Relaxed structures: P42/mnm RuO2(110) on Pm-3m TbHg(110)

3 cells of RuO2(110) on 3 of TbHg(110), with [1-10] along [1-11]; the film is strained by +1.3% and −3.0% in the plane and +1.3% along its normal. The learned potential PET-MAD placed the film on the substrate, for up to three pairs of terminations. DFT then relaxed up to 6 Å on each side of the interface, with the rest of the substrate held and the rest of the film rigid, and the same atoms of each slab alone.

The interface (15 Hg, 48 O, 24 Ru and 15 Tb atoms), relaxed in r2SCAN+rVV10:
102
Lattice="3.6946 5.225 0 -7.3893 5.225 0 0 0 38.4" pbc="T T F"
Hg -1.853 2.604 7.135
Hg 1.842 2.604 7.135
Hg -1.853 7.829 7.135
Tb -3.698 5.214 7.161
Tb -0.003 5.214 7.161
Tb -3.698 10.439 7.161
Hg -5.544 5.221 9.739
Hg -1.85 5.221 9.739
Hg 1.845 5.221 9.739
Tb 0.003 2.603 9.766
Tb -3.692 7.828 9.766
Tb 0.002 7.828 9.766
Tb 0 0 12.374
Hg -1.847 2.612 12.374
Hg 1.847 2.612 12.374
Tb -3.695 5.225 12.374
Tb 0 5.225 12.374
Hg -1.847 7.838 12.374
Hg -5.548 5.216 14.875
Tb -3.699 7.831 14.935
Tb -3.678 2.63 14.967
Tb -0.013 2.596 14.961
Hg -1.915 5.248 15.062
Hg 1.924 5.205 15.057
Hg -1.828 2.608 17.495
Hg 1.231 1.96 17.56
Tb 0.017 5.22 17.609
Hg -1.175 8.515 17.581
Tb -3.37 5.875 18.137
Tb -3.971 9.825 18.133
O 1.356 4.405 19.011
O -1.306 6.063 19.012
O -3.669 7.849 19.061
O 3.564 5.085 20.302
Ru -5.516 5.235 20.271
O -3.513 5.384 20.304
Ru -0.66 1.815 20.377
O 1.324 1.904 20.369
Ru -2.983 3.43 20.38
O -1.04 3.716 20.434
O 1.092 6.754 20.436
O -1.273 8.566 20.373
Ru 0.026 5.235 20.53
Ru -2.394 7.026 20.554
Ru -4.945 8.668 20.553
O 1.249 4.358 21.749
O -1.198 6.111 21.749
O -3.67 7.847 21.746
O -5.515 5.235 22.341
O -0.599 1.738 22.361
O -3.043 3.506 22.362
Ru -1.821 2.622 23.617
O -0.705 4.201 23.649
Ru -4.287 4.372 23.599
O -3.166 5.944 23.645
Ru -6.744 6.097 23.598
O 0.757 6.269 23.649
O -5.635 7.681 23.637
O -1.702 8.014 23.636
O -4.171 9.751 23.644
Ru 1.254 4.362 23.67
Ru -1.202 6.107 23.67
Ru -3.669 7.847 23.669
O -0.589 1.751 24.899
O -3.052 3.493 24.899
O -5.515 5.235 24.899
O 1.258 4.364 25.572
O -1.205 6.106 25.572
O -3.668 7.847 25.572
O -1.095 3.647 26.835
Ru 0.027 5.235 26.817
O -3.558 5.388 26.835
O 1.151 6.823 26.837
Ru -2.436 6.977 26.817
O -6.021 7.13 26.835
O -1.312 8.564 26.837
Ru -4.899 8.719 26.817
O -3.775 10.306 26.837
Ru -0.588 1.752 26.857
Ru -3.051 3.493 26.857
Ru -5.514 5.235 26.857
O 1.26 4.368 28.064
O -1.203 6.11 28.064
O -3.667 7.852 28.064
O -0.588 1.751 28.804
O -3.051 3.492 28.804
O -5.514 5.234 28.804
Ru 1.26 4.366 29.93
Ru -1.203 6.107 29.93
Ru -3.666 7.849 29.93
Ru -1.821 2.626 30.117
O -0.686 4.227 30.086
Ru -4.284 4.368 30.117
O -3.149 5.968 30.086
Ru -6.747 6.11 30.117
O 0.744 6.248 30.088
O -5.612 7.71 30.086
O -1.719 7.989 30.088
O -4.182 9.731 30.088
O -0.591 1.757 31.248
O -3.054 3.499 31.248
O -5.517 5.24 31.248

The strained slab of P42/mnm RuO2(110) alone (48 O and 24 Ru atoms), relaxed in r2SCAN+rVV10:
72
Lattice="3.6946 5.225 0 -7.3893 5.225 0 0 0 25.6" pbc="T T F"
O -3.664 7.841 6.675
O 1.294 4.336 6.951
O -1.233 6.123 6.951
Ru 0.031 5.229 8.042
Ru -2.518 7.031 7.986
Ru -4.811 8.652 7.987
O -1.109 3.618 8.088
O -3.576 5.385 8.072
O 1.169 6.84 8.088
O -6.011 7.107 8.073
O -1.318 8.577 8.072
O -3.754 10.298 8.073
Ru -0.575 1.738 8.225
Ru -3.059 3.495 8.224
Ru -5.512 5.229 8.262
O 1.267 4.357 9.326
O -1.204 6.104 9.326
O -3.664 7.842 9.389
O -0.583 1.743 10.082
O -3.052 3.489 10.082
O -5.512 5.229 10.099
Ru -1.817 2.616 11.329
O -0.697 4.201 11.283
Ru -4.278 4.356 11.34
Ru 1.264 4.356 11.268
O -3.159 5.935 11.308
Ru -6.746 6.101 11.34
Ru -1.204 6.101 11.268
O 0.757 6.256 11.282
O -5.629 7.682 11.308
Ru -3.664 7.841 11.307
O -1.699 8 11.308
O -4.17 9.747 11.307
O -0.585 1.746 12.573
O -3.049 3.487 12.573
O -5.512 5.229 12.573
O 1.262 4.358 13.245
O -1.201 6.1 13.245
O -3.664 7.842 13.245
Ru -0.584 1.746 14.531
Ru -3.047 3.488 14.531
O -1.091 3.641 14.509
Ru -5.51 5.229 14.531
Ru 0.031 5.23 14.491
O -3.554 5.383 14.509
O 1.154 6.817 14.511
Ru -2.432 6.971 14.491
O -6.017 7.124 14.509
O -1.309 8.559 14.511
Ru -4.895 8.713 14.491
O -3.772 10.3 14.511
O 1.263 4.363 15.738
O -1.2 6.104 15.738
O -3.663 7.846 15.738
O -0.585 1.745 16.477
O -3.048 3.486 16.477
O -5.511 5.228 16.477
Ru 1.264 4.36 17.604
Ru -1.199 6.102 17.604
Ru -3.662 7.843 17.604
Ru -1.818 2.62 17.791
O -0.683 4.221 17.76
Ru -4.281 4.362 17.791
O -3.146 5.963 17.76
Ru -6.744 6.104 17.791
O 0.748 6.242 17.762
O -5.609 7.704 17.76
O -1.715 7.984 17.762
O -4.178 9.725 17.762
O -0.587 1.751 18.921
O -3.05 3.493 18.921
O -5.513 5.235 18.921
